Relaxed structures: F-43m AlP(110) on R-3m RbTmO2(10-14)

6 cells of AlP(110) on 5 of RbTmO2(10-14), with [1-10] along [20-2-1]; the film is strained by +3.8% and −2.1% in the plane and −0.9% along its normal. The learned potential PET-MAD placed the film on the substrate, for up to three pairs of terminations. DFT then relaxed up to 6 Å on each side of the interface, with the rest of the substrate held and the rest of the film rigid, and the same atoms of each slab alone.

The interface (60 Al, 80 O, 60 P, 40 Rb and 40 Tm atoms), relaxed in r2SCAN+rVV10:
280
Lattice="0 7.5617 0 -17.0164 0 0 0 0 51.84" pbc="T T F"
Rb -15.307 4.292 6.613
Rb -11.904 4.292 6.613
Rb -8.501 4.292 6.613
Rb -5.098 4.292 6.613
Rb -1.694 4.292 6.613
O -13.616 6.624 6.927
O -10.213 6.624 6.927
O -6.809 6.624 6.927
O -3.406 6.624 6.927
O -0.003 6.624 6.927
Tm -15.316 0.462 7.203
Tm -11.913 0.462 7.203
Tm -8.509 0.462 7.203
Tm -5.106 0.462 7.203
Tm -1.703 0.462 7.203
O -13.614 2.032 7.311
O -10.211 2.032 7.311
O -6.808 2.032 7.311
O -3.405 2.032 7.311
O -0.001 2.032 7.311
O -15.315 0.632 9.387
O -11.912 0.632 9.387
O -8.509 0.632 9.387
O -5.105 0.632 9.387
O -1.702 0.632 9.387
Tm -13.614 2.183 9.595
Tm -10.21 2.183 9.595
Tm -6.807 2.183 9.595
Tm -3.404 2.183 9.595
Tm -0.001 2.183 9.595
Rb -17.014 5.848 9.596
Rb -13.611 5.848 9.596
Rb -10.207 5.848 9.596
Rb -6.804 5.848 9.596
Rb -3.401 5.848 9.596
O -15.316 3.636 9.883
O -11.912 3.636 9.883
O -8.509 3.636 9.883
O -5.106 3.636 9.883
O -1.703 3.636 9.883
O -13.613 2.214 11.949
O -10.21 2.214 11.949
O -6.806 2.214 11.949
O -3.403 2.214 11.949
O 0 2.214 11.949
Tm -15.315 3.684 12.205
Tm -11.911 3.684 12.205
Tm -8.508 3.684 12.205
Tm -5.105 3.684 12.205
Tm -1.702 3.684 12.205
Rb -15.315 7.465 12.205
Rb -11.911 7.465 12.205
Rb -8.508 7.465 12.205
Rb -5.105 7.465 12.205
Rb -1.702 7.465 12.205
O -13.613 5.154 12.46
O -10.21 5.154 12.46
O -6.806 5.154 12.46
O -3.403 5.154 12.46
O 0 5.154 12.46
O -15.315 3.746 14.467
O -11.911 3.746 14.467
O -8.508 3.746 14.467
O -5.105 3.746 14.467
O -1.702 3.746 14.467
Rb -13.613 1.435 14.723
Rb -10.21 1.435 14.723
Rb -6.806 1.435 14.723
Rb -3.403 1.435 14.723
Rb 0 1.435 14.723
Tm -13.613 5.216 14.723
Tm -10.21 5.216 14.723
Tm -6.806 5.216 14.723
Tm -3.403 5.216 14.723
Tm 0 5.216 14.723
O -15.315 6.686 14.978
O -11.911 6.686 14.978
O -8.508 6.686 14.978
O -5.105 6.686 14.978
O -1.702 6.686 14.978
O -13.613 5.277 16.985
O -10.21 5.277 16.985
O -6.806 5.277 16.985
O -3.403 5.277 16.985
O 0 5.277 16.985
Rb -15.315 2.967 17.241
Rb -11.911 2.967 17.241
Rb -8.508 2.967 17.241
Rb -5.105 2.967 17.241
Rb -1.702 2.967 17.241
Tm -15.315 6.748 17.241
Tm -11.911 6.748 17.241
Tm -8.508 6.748 17.241
Tm -5.105 6.748 17.241
Tm -1.702 6.748 17.241
O -13.613 0.656 17.496
O -10.21 0.656 17.496
O -6.806 0.656 17.496
O -3.403 0.656 17.496
O 0 0.656 17.496
O -15.315 6.809 19.503
O -11.911 6.809 19.503
O -8.508 6.809 19.503
O -5.105 6.809 19.503
O -1.702 6.809 19.503
Tm -13.613 0.718 19.759
Tm -10.21 0.718 19.759
Tm -6.806 0.718 19.759
Tm -3.403 0.718 19.759
Tm 0 0.718 19.759
Rb -13.613 4.498 19.759
Rb -10.21 4.498 19.759
Rb -6.806 4.498 19.759
Rb -3.403 4.498 19.759
Rb 0 4.498 19.759
O -15.315 2.188 20.015
O -11.911 2.188 20.015
O -8.508 2.188 20.015
O -5.105 2.188 20.015
O -1.702 2.188 20.015
O -13.618 0.764 22.003
O -10.209 0.771 21.989
O -6.779 0.803 22.028
O -3.413 0.804 22.038
O -0.017 0.804 21.995
Tm -15.299 2.196 22.259
Tm -11.903 2.225 22.302
Tm -8.538 2.208 22.272
Tm -1.696 2.229 22.299
Tm -5.117 2.27 22.309
Rb -15.315 6.041 22.309
Rb -8.54 6.052 22.299
Rb -5.125 6.102 22.301
Rb -11.857 6.085 22.366
Rb -1.618 6.148 22.505
O -13.593 3.697 22.582
O -10.249 3.706 22.597
O -6.786 3.723 22.583
O -0.024 3.711 22.58
O -3.393 3.819 22.758
O -15.303 2.215 24.486
O -8.562 2.222 24.462
O -11.91 2.28 24.502
O -5.086 2.341 24.543
O -1.738 2.281 24.515
Tm -16.891 3.672 24.721
O -8.583 5.116 24.742
Rb -13.572 0.036 24.782
Tm -13.669 3.652 24.813
Tm -10.162 3.674 24.814
Tm -6.972 3.691 24.788
O -15.291 5.085 24.805
Rb -6.896 0.004 24.941
Rb -3.48 0.099 24.999
Tm -3.365 3.548 24.956
Rb -10.261 0.017 25.599
O -1.401 4.959 25.741
O -11.885 4.917 25.833
Rb -16.661 7.457 25.86
O -5.638 4.979 26.037
Al -12.439 5.031 27.531
Al -1.521 5.006 27.533
P -8.117 3.271 27.616
Al -6.492 5.089 27.593
P -13.921 3.177 27.681
P -2.787 3.067 27.764
P -13.841 6.935 27.782
P -8.02 6.93 27.802
P -2.655 6.998 27.86
Al -12.781 1.311 28.334
Al -7.072 1.362 28.344
Al -1.543 1.305 28.467
P -16.794 5.075 29.431
P -10.998 5.09 29.511
Al -15.267 3.279 29.604
Al -9.493 3.283 29.565
Al -15.25 6.878 29.646
Al -9.494 6.912 29.625
P -16.606 1.301 29.698
P -10.872 1.321 29.657
P -5.34 5.091 29.689
P -5.298 1.324 29.823
Al -3.939 3.24 29.783
Al -3.934 6.951 29.787
P -13.841 3.21 31.547
Al -12.365 5.083 31.519
Al -1.012 5.091 31.515
Al -12.388 1.311 31.582
Al -1.044 1.303 31.63
P -8.185 3.211 31.575
P -2.448 3.206 31.618
Al -6.745 5.088 31.595
P -13.834 6.963 31.578
P -8.181 6.967 31.612
P -2.458 6.971 31.636
Al -6.781 1.31 31.663
P -16.66 1.306 33.505
P -10.988 1.306 33.505
P -5.315 1.306 33.505
Al -15.233 3.196 33.505
Al -9.561 3.196 33.505
Al -3.889 3.196 33.505
P -16.66 5.087 33.505
P -10.988 5.087 33.505
P -5.315 5.087 33.505
Al -15.233 6.977 33.505
Al -9.561 6.977 33.505
Al -3.889 6.977 33.505
Al -12.397 1.306 35.419
Al -6.725 1.306 35.419
Al -1.053 1.306 35.419
P -13.823 3.197 35.419
P -8.151 3.197 35.419
P -2.479 3.197 35.419
Al -12.397 5.087 35.419
Al -6.725 5.087 35.419
Al -1.053 5.087 35.419
P -13.823 6.978 35.419
P -8.151 6.978 35.419
P -2.479 6.978 35.419
P -16.66 1.306 37.333
P -10.988 1.306 37.333
P -5.315 1.306 37.333
Al -15.233 3.196 37.333
Al -9.561 3.196 37.333
Al -3.889 3.196 37.333
P -16.66 5.087 37.333
P -10.988 5.087 37.333
P -5.315 5.087 37.333
Al -15.233 6.977 37.333
Al -9.561 6.977 37.333
Al -3.889 6.977 37.333
Al -12.397 1.306 39.248
Al -6.725 1.306 39.248
Al -1.053 1.306 39.248
P -13.823 3.197 39.248
P -8.151 3.197 39.248
P -2.479 3.197 39.248
Al -12.397 5.087 39.248
Al -6.725 5.087 39.248
Al -1.053 5.087 39.248
P -13.823 6.978 39.248
P -8.151 6.978 39.248
P -2.479 6.978 39.248
Al -15.247 3.199 41.137
Al -9.575 3.199 41.137
Al -3.903 3.199 41.137
Al -15.247 6.979 41.137
Al -9.575 6.979 41.137
Al -3.903 6.979 41.137
P -16.684 1.308 41.174
P -11.012 1.308 41.174
P -5.34 1.308 41.174
P -16.684 5.089 41.174
P -11.012 5.089 41.174
P -5.34 5.089 41.174
Al -12.398 1.304 43.147
Al -6.726 1.304 43.147
Al -1.054 1.304 43.147
P -13.824 3.196 43.061
P -8.152 3.196 43.061
P -2.48 3.196 43.061
Al -12.398 5.085 43.147
Al -6.726 5.085 43.147
Al -1.054 5.085 43.147
P -13.824 6.976 43.061
P -8.152 6.976 43.061
P -2.48 6.976 43.061
Al -15.647 3.196 44.518
Al -9.975 3.196 44.518
Al -4.303 3.196 44.518
Al -15.647 6.977 44.518
Al -9.975 6.977 44.518
Al -4.303 6.977 44.518
P -16.791 1.304 45.135
P -11.119 1.304 45.135
P -5.447 1.304 45.135
P -16.791 5.085 45.135
P -11.119 5.085 45.135
P -5.447 5.085 45.135

The strained slab of F-43m AlP(110) alone (60 Al and 60 P atoms), relaxed in r2SCAN+rVV10:
120
Lattice="0 7.5617 0 -17.0164 0 0 0 0 30.72" pbc="T T F"
P -13.948 3.228 6.586
P -8.276 3.228 6.586
P -2.604 3.228 6.586
P -13.948 7.009 6.586
P -8.276 7.009 6.586
P -2.603 7.009 6.586
Al -12.794 1.338 7.206
Al -7.122 1.338 7.207
Al -1.45 1.338 7.207
Al -12.794 5.119 7.206
Al -7.122 5.119 7.207
Al -1.45 5.118 7.207
Al -15.219 3.228 8.576
Al -9.547 3.228 8.576
Al -3.875 3.228 8.576
Al -15.219 7.009 8.576
Al -9.547 7.009 8.576
Al -3.875 7.009 8.576
P -16.648 1.338 8.669
P -10.976 1.338 8.668
P -5.304 1.338 8.669
P -16.648 5.119 8.668
P -10.976 5.119 8.668
P -5.304 5.119 8.669
Al -12.404 1.339 10.594
Al -6.732 1.339 10.595
Al -1.06 1.339 10.595
P -13.845 3.229 10.557
P -8.173 3.229 10.557
P -2.501 3.229 10.557
Al -12.404 5.12 10.595
Al -6.732 5.12 10.595
Al -1.06 5.119 10.595
P -13.845 7.01 10.557
P -8.173 7.01 10.557
P -2.501 7.01 10.557
P -16.656 1.339 12.491
P -10.984 1.339 12.491
P -5.312 1.339 12.491
Al -15.23 3.229 12.491
Al -9.558 3.229 12.491
Al -3.886 3.229 12.491
P -16.656 5.12 12.491
P -10.984 5.12 12.491
P -5.312 5.12 12.491
Al -15.23 7.01 12.491
Al -9.558 7.01 12.491
Al -3.886 7.01 12.491
Al -12.394 1.338 14.405
Al -6.722 1.338 14.405
Al -1.05 1.338 14.405
P -13.82 3.229 14.405
P -8.148 3.229 14.405
P -2.476 3.229 14.405
Al -12.394 5.119 14.405
Al -6.722 5.119 14.405
Al -1.05 5.119 14.405
P -13.82 7.01 14.405
P -8.148 7.01 14.405
P -2.476 7.01 14.405
P -16.656 1.339 16.319
P -10.984 1.339 16.319
P -5.312 1.339 16.319
Al -15.23 3.229 16.319
Al -9.558 3.229 16.319
Al -3.886 3.229 16.319
P -16.656 5.12 16.319
P -10.984 5.12 16.319
P -5.312 5.12 16.319
Al -15.23 7.01 16.319
Al -9.558 7.01 16.319
Al -3.886 7.01 16.319
Al -12.394 1.338 18.234
Al -6.722 1.338 18.234
Al -1.05 1.338 18.234
P -13.82 3.229 18.234
P -8.148 3.229 18.234
P -2.476 3.229 18.234
Al -12.394 5.119 18.234
Al -6.722 5.119 18.234
Al -1.05 5.119 18.234
P -13.82 7.01 18.234
P -8.148 7.01 18.234
P -2.476 7.01 18.234
Al -15.244 3.231 20.123
Al -9.571 3.231 20.123
Al -3.899 3.231 20.123
Al -15.244 7.012 20.123
Al -9.571 7.012 20.123
Al -3.899 7.012 20.123
P -16.681 1.341 20.16
P -11.009 1.341 20.16
P -5.337 1.341 20.16
P -16.681 5.121 20.16
P -11.009 5.121 20.16
P -5.337 5.121 20.16
P -13.821 3.228 22.047
P -8.149 3.228 22.047
P -2.477 3.228 22.047
P -13.821 7.009 22.047
P -8.149 7.009 22.047
P -2.477 7.009 22.047
Al -12.395 1.337 22.133
Al -6.723 1.337 22.133
Al -1.05 1.337 22.133
Al -12.395 5.118 22.133
Al -6.723 5.118 22.133
Al -1.05 5.118 22.133
Al -15.644 3.228 23.504
Al -9.972 3.228 23.504
Al -4.3 3.228 23.504
Al -15.644 7.009 23.504
Al -9.972 7.009 23.504
Al -4.3 7.009 23.504
P -16.788 1.336 24.121
P -11.116 1.336 24.121
P -5.444 1.336 24.121
P -16.788 5.117 24.121
P -11.116 5.117 24.121
P -5.444 5.117 24.121
